Relaxed structures from a DFT study of HCOOH adsorbed on bare RuO2(110)

They can include metastable forms and reference structures, such as a clean host or a free molecule. Learned potentials proposed many of the starting structures, and made any amorphous part.

A slab (CH2O74Ru36, net moment 10.2 μB), relaxed in r2SCAN+rVV10 with the first 36 atoms held:
113
Lattice="11.253 0 0 -4.1649 10.4539 0 0 0 26" pbc="T T F"
O 0 0 5
O 8.683 1.742 5
O 6.114 3.484 5
O 3.544 5.227 5
O 0.975 6.969 5
O -1.594 8.711 5
O 2.367 0.725 6.229
Ru 4.341 0.871 6.229
Ru 9.967 0.871 6.229
O 6.316 1.017 6.229
O -0.202 2.467 6.229
Ru 1.772 2.613 6.229
Ru 7.398 2.613 6.229
O 3.747 2.759 6.229
O 8.481 4.21 6.229
Ru -0.797 4.356 6.229
Ru 4.829 4.356 6.229
O 1.177 4.501 6.229
O 5.911 5.952 6.229
Ru 2.26 6.098 6.229
Ru 7.886 6.098 6.229
O -1.392 6.244 6.229
O 3.342 7.694 6.229
Ru -0.31 7.84 6.229
Ru 5.316 7.84 6.229
O 7.29 7.986 6.229
O 0.773 9.436 6.229
Ru -2.879 9.582 6.229
Ru 2.747 9.582 6.229
O 4.721 9.728 6.229
O 0 0 7.457
O 8.683 1.742 7.457
O 6.114 3.484 7.457
O 3.544 5.227 7.457
O 0.975 6.969 7.457
O -1.594 8.711 7.457
O 4.343 0.873 8.101
O 1.774 2.615 8.1
O -0.8 4.359 8.104
O 7.887 6.099 8.105
O 5.323 7.839 8.105
O 2.748 9.585 8.099
Ru 5.629 0.002 9.325
Ru 3.057 1.744 9.325
Ru 0.487 3.485 9.321
Ru 9.161 5.235 9.338
Ru 6.613 6.962 9.34
Ru 4.033 8.712 9.319
Ru 0.001 0.001 9.415
O 1.976 0.148 9.377
O 6.711 1.598 9.382
Ru 8.686 1.744 9.413
O -0.594 1.889 9.373
O 4.139 3.34 9.38
Ru 6.114 3.486 9.415
O 8.087 3.632 9.379
O 1.57 5.082 9.379
Ru 3.545 5.229 9.415
O 5.521 5.373 9.38
O -1 6.825 9.384
Ru 0.976 6.971 9.416
O 2.95 7.117 9.374
O 7.687 8.565 9.386
Ru -1.593 8.714 9.417
O 0.382 8.859 9.377
O 5.115 10.309 9.377
O 4.342 0.872 10.564
O 1.773 2.614 10.566
O -0.804 4.353 10.556
O 7.889 6.089 10.61
O 5.316 7.841 10.553
O 2.748 9.583 10.564
O 0.002 0.015 11.341
O 8.692 1.748 11.339
O 6.117 3.492 11.34
O 3.545 5.235 11.342
O 0.983 6.976 11.343
O -1.586 8.721 11.341
Ru 4.341 0.876 12.415
Ru 1.784 2.618 12.417
Ru -0.774 4.368 12.402
Ru 5.317 7.854 12.401
Ru 2.75 9.587 12.415
Ru 7.885 6.12 12.506
O 2.385 0.748 12.622
O 6.301 1 12.593
O -0.177 2.496 12.622
Ru 7.391 2.601 12.635
O 3.744 2.748 12.62
O 1.176 4.492 12.602
O 5.909 5.992 12.589
O -1.384 6.227 12.598
O 3.36 7.721 12.621
O 7.27 7.993 12.555
O 0.788 9.463 12.617
O 4.713 9.722 12.612
Ru 9.977 0.88 12.666
O 8.512 4.221 12.668
Ru 4.833 4.375 12.659
Ru 2.266 6.109 12.666
Ru -0.305 7.843 12.659
Ru -2.881 9.587 12.654
O 0.003 0.007 13.778
O 8.684 1.747 13.774
O 6.125 3.501 13.766
O 3.544 5.234 13.782
O 0.982 6.975 13.782
O -1.596 8.711 13.768
H 8.568 4.076 14.469
O 7.827 6.318 14.612
O 8.678 4.383 15.407
C 8.238 5.599 15.519
H 8.258 5.972 16.546

A slab (CH2O74Ru36, net moment 9.2 μB), relaxed in r2SCAN+rVV10 with the first 36 atoms held:
113
Lattice="11.253 0 0 -4.1649 10.4539 0 0 0 26" pbc="T T F"
O 0 0 5
O 8.683 1.742 5
O 6.114 3.484 5
O 3.544 5.227 5
O 0.975 6.969 5
O -1.594 8.711 5
O 2.367 0.725 6.229
Ru 4.341 0.871 6.229
Ru 9.967 0.871 6.229
O 6.316 1.017 6.229
O -0.202 2.467 6.229
Ru 1.772 2.613 6.229
Ru 7.398 2.613 6.229
O 3.747 2.759 6.229
O 8.481 4.21 6.229
Ru -0.797 4.356 6.229
Ru 4.829 4.356 6.229
O 1.177 4.501 6.229
O 5.911 5.952 6.229
Ru 2.26 6.098 6.229
Ru 7.886 6.098 6.229
O -1.392 6.244 6.229
O 3.342 7.694 6.229
Ru -0.31 7.84 6.229
Ru 5.316 7.84 6.229
O 7.29 7.986 6.229
O 0.773 9.436 6.229
Ru -2.879 9.582 6.229
Ru 2.747 9.582 6.229
O 4.721 9.728 6.229
O 0 0 7.457
O 8.683 1.742 7.457
O 6.114 3.484 7.457
O 3.544 5.227 7.457
O 0.975 6.969 7.457
O -1.594 8.711 7.457
O 4.338 0.869 8.101
O 1.769 2.609 8.102
O -0.799 4.353 8.102
O 7.89 6.098 8.102
O 5.316 7.844 8.108
O 2.75 9.582 8.108
Ru 3.055 1.738 9.326
Ru 0.485 3.481 9.329
Ru -2.083 5.226 9.327
Ru 6.597 6.974 9.33
Ru 4.032 8.712 9.344
Ru 1.467 10.449 9.33
Ru 0.001 0 9.425
O 1.977 0.142 9.382
O 6.705 1.598 9.377
Ru 8.68 1.745 9.411
O -0.598 1.889 9.385
O 4.136 3.335 9.368
Ru 6.109 3.486 9.412
O 8.083 3.634 9.376
O 1.57 5.075 9.373
Ru 3.545 5.223 9.408
O 5.518 5.375 9.368
O -0.999 6.82 9.376
Ru 0.976 6.964 9.409
O 2.952 7.114 9.376
O 7.685 8.565 9.384
Ru -1.592 8.708 9.412
O 0.382 8.853 9.377
O 5.112 10.308 9.389
O 4.344 0.866 10.567
O 1.771 2.61 10.572
O -0.799 4.353 10.573
O 7.883 6.102 10.568
O 5.337 7.821 10.586
O 2.723 9.597 10.586
O 0.024 0.016 11.342
O 8.661 1.782 11.341
O 6.094 3.498 11.338
O 3.545 5.201 11.33
O 0.97 6.942 11.328
O -1.575 8.69 11.349
Ru 4.355 0.858 12.419
Ru 1.775 2.605 12.423
Ru -0.805 4.355 12.426
Ru 7.874 6.112 12.421
O 4.731 9.754 12.428
O 3.345 7.69 12.458
Ru 5.295 7.865 12.481
Ru 2.771 9.571 12.483
O 2.384 0.726 12.602
Ru 9.936 0.9 12.573
O 6.306 1 12.631
O -0.198 2.477 12.614
O 3.733 2.728 12.629
O 8.479 4.245 12.625
O 1.161 4.469 12.633
O 5.914 5.987 12.639
Ru 2.265 6.088 12.639
O -1.408 6.22 12.625
O 7.28 7.995 12.609
O 0.802 9.441 12.627
Ru -2.842 9.558 12.598
Ru 7.368 2.632 12.677
Ru 4.826 4.363 12.673
Ru -0.281 7.823 12.675
O 8.643 1.766 13.742
O 6.09 3.501 13.808
O 3.54 5.236 13.785
O 1.007 6.945 13.784
O -1.553 8.677 13.755
O 0.005 0.015 13.883
O 5.023 8.146 14.536
O 3.075 9.358 14.526
H 6.723 9.907 14.576
C 4.033 8.741 15.063
H 4.015 8.724 16.161

A slab (CH2O74Ru36, net moment 10.2 μB), relaxed in r2SCAN+rVV10 with the first 36 atoms held:
113
Lattice="11.253 0 0 -4.1649 10.4539 0 0 0 26" pbc="T T F"
O 0 0 5
O 8.683 1.742 5
O 6.114 3.484 5
O 3.544 5.227 5
O 0.975 6.969 5
O -1.594 8.711 5
O 2.367 0.725 6.229
Ru 4.341 0.871 6.229
Ru 9.967 0.871 6.229
O 6.316 1.017 6.229
O -0.202 2.467 6.229
Ru 1.772 2.613 6.229
Ru 7.398 2.613 6.229
O 3.747 2.759 6.229
O 8.481 4.21 6.229
Ru -0.797 4.356 6.229
Ru 4.829 4.356 6.229
O 1.177 4.501 6.229
O 5.911 5.952 6.229
Ru 2.26 6.098 6.229
Ru 7.886 6.098 6.229
O -1.392 6.244 6.229
O 3.342 7.694 6.229
Ru -0.31 7.84 6.229
Ru 5.316 7.84 6.229
O 7.29 7.986 6.229
O 0.773 9.436 6.229
Ru -2.879 9.582 6.229
Ru 2.747 9.582 6.229
O 4.721 9.728 6.229
O 0 0 7.457
O 8.683 1.742 7.457
O 6.114 3.484 7.457
O 3.544 5.227 7.457
O 0.975 6.969 7.457
O -1.594 8.711 7.457
O 4.341 0.87 8.101
O 1.773 2.612 8.099
O -0.801 4.356 8.103
O 7.885 6.097 8.103
O 5.319 7.838 8.104
O 2.745 9.582 8.099
Ru 5.627 -0.001 9.325
Ru 3.056 1.741 9.325
Ru 0.488 3.484 9.32
Ru 9.161 5.233 9.334
Ru 6.61 6.962 9.335
Ru 4.031 8.711 9.32
Ru 0 -0.001 9.416
O 1.974 0.146 9.381
O 6.71 1.595 9.38
Ru 8.684 1.741 9.415
O -0.595 1.887 9.377
O 4.138 3.338 9.379
Ru 6.112 3.483 9.416
O 8.086 3.631 9.382
O 1.569 5.08 9.376
Ru 3.544 5.226 9.415
O 5.519 5.371 9.382
O -1.001 6.824 9.38
Ru 0.974 6.968 9.416
O 2.949 7.115 9.378
O 7.685 8.564 9.381
Ru -1.595 8.711 9.418
O 0.38 8.857 9.381
O 5.114 10.307 9.375
O 4.342 0.871 10.566
O 1.773 2.613 10.566
O -0.8 4.356 10.551
O 7.89 6.101 10.597
O 5.317 7.842 10.553
O 2.747 9.583 10.566
O 11.249 0.002 11.345
O 8.687 1.735 11.342
O 6.109 3.479 11.341
O 3.537 5.224 11.343
O 0.978 6.967 11.344
O -1.594 8.711 11.344
Ru 4.341 0.869 12.416
Ru 1.778 2.61 12.417
Ru -0.788 4.354 12.399
Ru 5.313 7.843 12.401
Ru 2.746 9.582 12.417
Ru 7.884 6.097 12.487
O 2.382 0.739 12.62
O 6.302 0.998 12.615
O -0.184 2.485 12.616
Ru 7.401 2.61 12.641
O 3.739 2.739 12.624
O 8.506 4.215 12.591
O 1.167 4.482 12.615
O 5.904 5.978 12.57
O -1.39 6.215 12.598
O 3.354 7.713 12.616
O 7.266 7.976 12.588
O 0.783 9.454 12.618
O 4.709 9.711 12.622
Ru 9.972 0.871 12.668
Ru 4.826 4.365 12.654
Ru 2.259 6.099 12.666
Ru -0.312 7.833 12.66
Ru -2.886 9.576 12.659
O 0.001 0.002 13.784
O 8.689 1.754 13.781
O 6.128 3.504 13.771
O 3.543 5.231 13.782
O 0.977 6.968 13.784
O -1.602 8.698 13.774
O 7.789 6.113 14.611
H 8.219 4.146 15.021
C 7.923 5.144 15.349
O 7.729 5.228 16.643
H 7.466 6.139 16.856

A slab (CH2O74Ru36, net moment 10.2 μB), relaxed in r2SCAN+rVV10 with the first 36 atoms held:
113
Lattice="11.253 0 0 -4.1649 10.4539 0 0 0 26" pbc="T T F"
O 0 0 5
O 8.683 1.742 5
O 6.114 3.484 5
O 3.544 5.227 5
O 0.975 6.969 5
O -1.594 8.711 5
O 2.367 0.725 6.229
Ru 4.341 0.871 6.229
Ru 9.967 0.871 6.229
O 6.316 1.017 6.229
O -0.202 2.467 6.229
Ru 1.772 2.613 6.229
Ru 7.398 2.613 6.229
O 3.747 2.759 6.229
O 8.481 4.21 6.229
Ru -0.797 4.356 6.229
Ru 4.829 4.356 6.229
O 1.177 4.501 6.229
O 5.911 5.952 6.229
Ru 2.26 6.098 6.229
Ru 7.886 6.098 6.229
O -1.392 6.244 6.229
O 3.342 7.694 6.229
Ru -0.31 7.84 6.229
Ru 5.316 7.84 6.229
O 7.29 7.986 6.229
O 0.773 9.436 6.229
Ru -2.879 9.582 6.229
Ru 2.747 9.582 6.229
O 4.721 9.728 6.229
O 0 0 7.457
O 8.683 1.742 7.457
O 6.114 3.484 7.457
O 3.544 5.227 7.457
O 0.975 6.969 7.457
O -1.594 8.711 7.457
O 4.34 0.869 8.099
O 1.771 2.611 8.101
O -0.799 4.353 8.099
O 7.881 6.098 8.104
O 5.315 7.839 8.104
O 2.749 9.578 8.104
Ru 3.056 1.74 9.325
Ru 0.485 3.483 9.325
Ru 9.169 5.226 9.32
Ru 6.59 6.975 9.336
Ru 4.04 8.704 9.336
Ru 1.461 10.452 9.32
O 1.974 0.143 9.382
O 6.707 1.595 9.374
Ru 8.681 1.74 9.414
O -0.597 1.887 9.382
O 4.138 3.336 9.377
Ru 6.112 3.483 9.416
O 8.087 3.629 9.379
O 1.567 5.079 9.377
Ru 3.542 5.224 9.417
O 5.516 5.372 9.384
O -1.001 6.821 9.374
Ru 0.973 6.967 9.415
O 2.949 7.112 9.384
O 7.682 8.565 9.379
Ru -1.596 8.709 9.415
O 0.378 8.855 9.379
O 5.114 10.306 9.379
Ru 7.087 10.452 9.417
O 4.341 0.87 10.565
O 1.771 2.612 10.564
O -0.799 4.355 10.564
O 7.885 6.1 10.554
O 5.319 7.844 10.6
O 2.749 9.583 10.554
O 8.674 1.738 11.343
O 6.11 3.471 11.343
O 3.536 5.215 11.342
O 0.963 6.962 11.343
O -1.597 8.702 11.343
O 7.084 10.448 11.343
Ru 4.337 0.866 12.415
Ru 1.768 2.607 12.415
Ru -0.802 4.35 12.415
Ru 7.882 6.089 12.403
Ru 2.738 9.576 12.403
Ru 5.308 7.828 12.491
O 2.375 0.737 12.607
Ru 9.957 0.87 12.647
O 6.298 0.991 12.624
O -0.195 2.48 12.604
O 3.728 2.734 12.621
O 8.487 4.223 12.612
O 1.16 4.475 12.62
O 5.93 5.949 12.574
O -1.411 6.219 12.623
O 3.331 7.711 12.574
O 7.287 7.954 12.609
O 0.781 9.448 12.611
O 4.693 9.713 12.616
Ru 7.39 2.609 12.668
Ru 4.828 4.351 12.656
Ru 2.254 6.096 12.656
Ru -0.313 7.832 12.667
Ru -2.878 9.57 12.651
O 0.002 0.004 13.771
O 8.68 1.743 13.78
O 6.109 3.479 13.783
O 3.541 5.224 13.769
O 0.97 6.963 13.783
O -1.593 8.709 13.781
O 5.229 7.703 14.603
H 6.09 9.461 15.208
C 5.59 8.516 15.446
O 5.41 8.296 16.728
H 4.965 7.437 16.83

A slab (CH2O74Ru36, net moment 9.2 μB), relaxed in r2SCAN+rVV10 with the first 36 atoms held:
113
Lattice="11.253 0 0 -4.1649 10.4539 0 0 0 26" pbc="T T F"
O 0 0 5
O 8.683 1.742 5
O 6.114 3.484 5
O 3.544 5.227 5
O 0.975 6.969 5
O -1.594 8.711 5
O 2.367 0.725 6.229
Ru 4.341 0.871 6.229
Ru 9.967 0.871 6.229
O 6.316 1.017 6.229
O -0.202 2.467 6.229
Ru 1.772 2.613 6.229
Ru 7.398 2.613 6.229
O 3.747 2.759 6.229
O 8.481 4.21 6.229
Ru -0.797 4.356 6.229
Ru 4.829 4.356 6.229
O 1.177 4.501 6.229
O 5.911 5.952 6.229
Ru 2.26 6.098 6.229
Ru 7.886 6.098 6.229
O -1.392 6.244 6.229
O 3.342 7.694 6.229
Ru -0.31 7.84 6.229
Ru 5.316 7.84 6.229
O 7.29 7.986 6.229
O 0.773 9.436 6.229
Ru -2.879 9.582 6.229
Ru 2.747 9.582 6.229
O 4.721 9.728 6.229
O 0 0 7.457
O 8.683 1.742 7.457
O 6.114 3.484 7.457
O 3.544 5.227 7.457
O 0.975 6.969 7.457
O -1.594 8.711 7.457
O 4.345 0.874 8.102
O 1.776 2.614 8.101
O -0.801 4.355 8.107
O 7.886 6.093 8.108
O 5.312 7.839 8.102
O 2.748 9.585 8.102
Ru 5.629 0.002 9.329
Ru 3.059 1.745 9.326
Ru 0.482 3.488 9.33
Ru 9.17 5.225 9.344
Ru 6.605 6.963 9.33
Ru 4.032 8.711 9.327
O 1.977 0.148 9.368
O 6.711 1.595 9.384
Ru 8.687 1.738 9.411
O -0.591 1.885 9.378
O 4.136 3.341 9.382
Ru 6.113 3.483 9.425
O 8.09 3.629 9.389
O 1.567 5.084 9.376
Ru 3.541 5.229 9.412
O 5.517 5.372 9.384
O -1.003 6.823 9.375
Ru 0.973 6.973 9.409
O 2.948 7.117 9.377
O 7.684 8.562 9.367
Ru -1.596 8.713 9.408
O 0.379 8.861 9.373
O 5.118 10.303 9.376
Ru -4.16 10.451 9.411
O 4.343 0.873 10.572
O 1.77 2.617 10.567
O -0.774 4.34 10.586
O 7.865 6.117 10.586
O 5.319 7.835 10.568
O 2.748 9.584 10.573
O 8.705 1.7 11.34
O 6.089 3.466 11.342
O 3.523 5.245 11.349
O 0.978 6.994 11.329
O -1.597 8.735 11.33
O -4.146 10.438 11.338
Ru 4.338 0.877 12.423
Ru 1.758 2.625 12.419
O 8.471 4.183 12.427
Ru 5.327 7.824 12.421
Ru 2.754 9.582 12.425
Ru -0.823 4.365 12.483
Ru 7.907 6.072 12.481
O -1.396 6.246 12.458
O 2.38 0.754 12.628
O 6.311 1.006 12.616
O -0.192 2.482 12.629
Ru 7.43 2.582 12.573
O 3.73 2.757 12.604
Ru 4.791 4.378 12.598
O 1.147 4.496 12.628
O 5.921 5.942 12.608
O 3.356 7.717 12.624
Ru -0.316 7.849 12.639
O 7.287 7.95 12.639
O 0.788 9.467 12.632
O 4.722 9.692 12.626
Ru 9.999 0.851 12.676
Ru 2.23 6.113 12.674
Ru -2.877 9.573 12.673
O 8.724 1.718 13.741
O 3.503 5.261 13.755
O 0.942 6.992 13.784
O -1.591 8.701 13.785
O -4.141 10.436 13.807
O 6.109 3.47 13.883
O -1.127 4.577 14.526
O 8.182 5.793 14.535
H 6.479 4.03 14.576
C 9.169 5.194 15.063
H -2.07 5.208 16.161

A slab (CH2O74Ru36, net moment 5.7 μB), relaxed in rev-vdW-DF2 with the first 36 atoms held:
113
Lattice="11.316 0 0 -4.1882 10.5124 0 0 0 26.1456" pbc="T T F"
O 0 0 5.028
O 8.732 1.752 5.028
O 6.148 3.503 5.028
O 3.564 5.256 5.028
O 0.981 7.008 5.028
O -1.603 8.76 5.028
O 2.38 0.729 6.264
Ru 4.365 0.876 6.264
Ru 10.023 0.876 6.264
O 6.351 1.023 6.264
O -0.203 2.481 6.264
Ru 1.782 2.628 6.264
Ru 7.439 2.628 6.264
O 3.768 2.775 6.264
O 8.528 4.234 6.264
Ru -0.802 4.38 6.264
Ru 4.856 4.38 6.264
O 1.184 4.526 6.264
O 5.944 5.985 6.264
Ru 2.273 6.132 6.264
Ru 7.93 6.132 6.264
O -1.4 6.279 6.264
O 3.361 7.737 6.264
Ru -0.312 7.884 6.264
Ru 5.346 7.884 6.264
O 7.331 8.031 6.264
O 0.777 9.489 6.264
Ru -2.895 9.636 6.264
Ru 2.762 9.636 6.264
O 4.747 9.783 6.264
O 0 0 7.499
O 8.732 1.752 7.499
O 6.148 3.503 7.499
O 3.564 5.256 7.499
O 0.981 7.008 7.499
O -1.603 8.76 7.499
O 4.368 0.879 8.157
O 1.784 2.631 8.156
O -0.804 4.386 8.161
O 7.932 6.134 8.162
O 5.353 7.883 8.162
O 2.764 9.64 8.156
Ru 5.661 0.004 9.372
O 1.983 0.142 9.427
O 6.755 1.617 9.433
Ru 3.075 1.755 9.371
O -0.601 1.893 9.423
O 4.168 3.368 9.432
Ru 0.491 3.506 9.369
O 8.129 3.646 9.427
O 1.584 5.12 9.432
Ru 9.214 5.264 9.384
O 5.547 5.397 9.429
O -1 6.872 9.435
Ru 6.651 7.002 9.385
O 2.962 7.151 9.424
O 7.736 8.622 9.436
Ru 4.056 8.762 9.367
O 0.379 8.903 9.427
O 5.15 10.375 9.428
Ru 0.002 0.003 9.455
Ru 8.735 1.755 9.455
Ru 6.149 3.507 9.455
Ru 3.565 5.26 9.457
Ru 0.982 7.011 9.456
Ru -1.601 8.764 9.457
O 4.368 0.878 10.597
O 1.784 2.63 10.6
O -0.809 4.376 10.592
O 7.933 6.124 10.642
O 5.347 7.885 10.589
O 2.764 9.639 10.598
O 0.006 0.018 11.387
O 8.743 1.761 11.388
O 6.153 3.516 11.387
O 3.569 5.27 11.389
O 0.988 7.019 11.39
O -1.595 8.771 11.389
Ru 4.368 0.884 12.473
Ru 1.796 2.637 12.477
Ru -0.777 4.397 12.464
Ru 5.35 7.901 12.46
Ru 2.767 9.643 12.477
O 2.402 0.76 12.633
O 6.336 1.004 12.605
O -0.174 2.521 12.634
O 3.766 2.762 12.626
O 1.182 4.516 12.608
O 5.95 6.033 12.616
Ru 7.93 6.162 12.563
O -1.397 6.262 12.62
O 3.384 7.771 12.634
O 7.31 8.038 12.576
O 0.798 9.523 12.627
O 4.737 9.774 12.623
Ru 10.033 0.89 12.702
Ru 7.431 2.616 12.679
O 8.561 4.255 12.693
Ru 4.865 4.4 12.695
Ru 2.279 6.145 12.702
Ru -0.306 7.89 12.698
Ru -2.896 9.644 12.691
O 0.011 0.02 13.795
O 8.735 1.761 13.797
O 6.163 3.526 13.792
O 3.567 5.262 13.795
O 0.989 7.021 13.802
O -1.6 8.77 13.783
H 8.615 4.128 14.495
O 7.87 6.384 14.672
O 8.716 4.423 15.45
C 8.273 5.646 15.578
H 8.281 6.006 16.618

A slab (CH2O74Ru36, net moment 7.9 μB), relaxed in vdW-DF2 with the first 36 atoms held:
113
Lattice="11.6063 0 0 -4.2956 10.7821 0 0 0 26.8164" pbc="T T F"
O 0 0 5.157
O 8.956 1.797 5.157
O 6.306 3.593 5.157
O 3.655 5.391 5.157
O 1.006 7.188 5.157
O -1.644 8.985 5.157
O 2.441 0.748 6.425
Ru 4.477 0.898 6.425
Ru 10.28 0.898 6.425
O 6.514 1.049 6.425
O -0.208 2.545 6.425
Ru 1.828 2.695 6.425
Ru 7.63 2.695 6.425
O 3.865 2.846 6.425
O 8.747 4.342 6.425
Ru -0.822 4.493 6.425
Ru 4.981 4.493 6.425
O 1.214 4.642 6.425
O 6.097 6.139 6.425
Ru 2.331 6.29 6.425
Ru 8.134 6.29 6.425
O -1.436 6.44 6.425
O 3.447 7.936 6.425
Ru -0.32 8.086 6.425
Ru 5.483 8.086 6.425
O 7.519 8.237 6.425
O 0.797 9.732 6.425
Ru -2.969 9.883 6.425
Ru 2.833 9.883 6.425
O 4.869 10.034 6.425
O 0 0 7.691
O 8.956 1.797 7.691
O 6.306 3.593 7.691
O 3.655 5.391 7.691
O 1.006 7.188 7.691
O -1.644 8.985 7.691
O 4.479 0.9 8.367
O 1.83 2.697 8.367
O -0.825 4.497 8.371
O 8.135 6.291 8.374
O 5.489 8.085 8.372
O 2.834 9.886 8.366
Ru 5.805 0.002 9.619
Ru 3.154 1.798 9.618
Ru 0.503 3.595 9.614
Ru 9.45 5.399 9.632
Ru 6.82 7.181 9.632
Ru 4.16 8.986 9.613
Ru 0.002 0.002 9.699
O 2.035 0.148 9.671
O 6.925 1.653 9.675
Ru 8.959 1.799 9.698
O -0.615 1.944 9.666
O 4.273 3.45 9.674
Ru 6.307 3.596 9.699
O 8.339 3.742 9.671
O 1.622 5.247 9.673
Ru 3.656 5.393 9.7
O 5.691 5.537 9.673
O -1.028 7.044 9.678
Ru 1.007 7.19 9.7
O 3.04 7.337 9.668
O 7.932 8.839 9.679
Ru -1.643 8.987 9.701
O 0.391 9.133 9.671
O 5.279 10.637 9.671
O 4.48 0.9 10.883
O 1.829 2.697 10.885
O -0.828 4.489 10.876
O 8.136 6.281 10.927
O 5.483 8.087 10.874
O 2.835 9.885 10.884
O 0.004 0.015 11.678
O 8.965 1.804 11.677
O 6.312 3.603 11.677
O 3.659 5.401 11.678
O 1.014 7.196 11.68
O -1.637 8.994 11.678
Ru 4.48 0.904 12.801
Ru 1.84 2.702 12.805
Ru -0.8 4.507 12.788
Ru 5.487 8.101 12.788
Ru 2.837 9.889 12.804
Ru 8.135 6.314 12.889
O 7.495 8.242 12.921
O 2.463 0.778 12.974
Ru 10.29 0.91 13.042
O 6.499 1.028 12.952
O -0.18 2.584 12.98
Ru 7.627 2.684 13.013
O 3.859 2.83 12.97
O 8.785 4.361 13.034
Ru 4.987 4.511 13.028
O 1.208 4.629 12.957
O 6.1 6.186 12.957
Ru 2.337 6.301 13.041
O -1.429 6.42 12.958
O 3.471 7.97 12.979
Ru -0.313 8.091 13.031
O 0.818 9.765 12.971
Ru -2.971 9.889 13.023
O 4.858 10.02 12.97
O 6.319 3.61 14.144
O -1.643 8.988 14.139
O 0.004 0.015 14.156
O 8.959 1.803 14.164
O 3.654 5.396 14.158
O 1.015 7.196 14.164
H 8.805 4.222 15.013
O 8.081 6.529 15.079
O 8.884 4.562 15.94
C 8.457 5.814 16.014
H 8.464 6.195 17.035

A slab (CH2O74Ru36, net moment 4.6 μB), relaxed in rev-vdW-DF2 with the first 36 atoms held:
113
Lattice="11.316 0 0 -4.1882 10.5124 0 0 0 26.1456" pbc="T T F"
O 0 0 5.028
O 8.732 1.752 5.028
O 6.148 3.503 5.028
O 3.564 5.256 5.028
O 0.981 7.008 5.028
O -1.603 8.76 5.028
O 2.38 0.729 6.264
Ru 4.365 0.876 6.264
Ru 10.023 0.876 6.264
O 6.351 1.023 6.264
O -0.203 2.481 6.264
Ru 1.782 2.628 6.264
Ru 7.439 2.628 6.264
O 3.768 2.775 6.264
O 8.528 4.234 6.264
Ru -0.802 4.38 6.264
Ru 4.856 4.38 6.264
O 1.184 4.526 6.264
O 5.944 5.985 6.264
Ru 2.273 6.132 6.264
Ru 7.93 6.132 6.264
O -1.4 6.279 6.264
O 3.361 7.737 6.264
Ru -0.312 7.884 6.264
Ru 5.346 7.884 6.264
O 7.331 8.031 6.264
O 0.777 9.489 6.264
Ru -2.895 9.636 6.264
Ru 2.762 9.636 6.264
O 4.747 9.783 6.264
O 0 0 7.499
O 8.732 1.752 7.499
O 6.148 3.503 7.499
O 3.564 5.256 7.499
O 0.981 7.008 7.499
O -1.603 8.76 7.499
O 4.366 0.876 8.16
O 1.783 2.626 8.161
O -0.803 4.38 8.165
O 7.931 6.13 8.165
O 5.343 7.885 8.162
O 2.763 9.634 8.16
Ru 5.658 -0.001 9.379
O 1.981 0.14 9.424
O 6.749 1.612 9.429
Ru 3.074 1.752 9.376
O -0.605 1.891 9.43
O 4.167 3.363 9.426
Ru 0.483 3.507 9.38
Ru 6.146 3.503 9.45
O 8.127 3.644 9.432
O 1.584 5.116 9.425
Ru -2.094 5.256 9.388
O 5.545 5.394 9.429
O -1 6.87 9.43
Ru 0.982 7.009 9.447
Ru 6.644 7.003 9.379
O 2.963 7.146 9.428
O 7.732 8.62 9.424
Ru 4.055 8.76 9.378
O 0.376 8.9 9.43
O 5.148 10.371 9.426
Ru 8.73 1.75 9.452
Ru 3.565 5.255 9.455
Ru -1.605 8.762 9.454
Ru -4.187 10.511 9.451
O 4.365 0.874 10.607
O 1.78 2.635 10.606
O -0.785 4.368 10.617
O 7.916 6.149 10.618
O 5.351 7.875 10.606
O 2.763 9.64 10.609
O 8.744 1.716 11.39
O 6.126 3.494 11.382
O 3.545 5.261 11.397
O 0.997 7.016 11.374
O -1.609 8.78 11.383
O -4.182 10.505 11.384
Ru 4.358 0.877 12.48
Ru 1.771 2.638 12.489
O 8.514 4.214 12.484
Ru -0.836 4.398 12.535
Ru 7.962 6.105 12.534
O -1.394 6.284 12.506
Ru 5.36 7.867 12.488
Ru 2.766 9.637 12.486
O 2.385 0.763 12.639
O 6.33 1.01 12.632
O -0.192 2.516 12.642
Ru 7.449 2.613 12.643
O 3.75 2.758 12.629
O 1.146 4.505 12.645
O 5.975 5.988 12.632
O 3.387 7.761 12.639
O 0.796 9.513 12.632
O 4.743 9.744 12.639
Ru 10.043 0.87 12.695
Ru 4.849 4.387 12.664
Ru 2.25 6.139 12.697
Ru -0.305 7.883 12.669
O 7.32 7.988 12.653
Ru -2.904 9.628 12.703
O 8.732 1.745 13.737
O 3.555 5.258 13.737
O 0.978 7.018 13.808
O -1.597 8.755 13.76
O -4.188 10.51 13.815
O 6.149 3.491 14.011
H 6.58 4.137 14.605
O -1.128 4.601 14.603
O 8.223 5.821 14.616
C 9.22 5.217 15.142
H 9.232 5.225 16.249
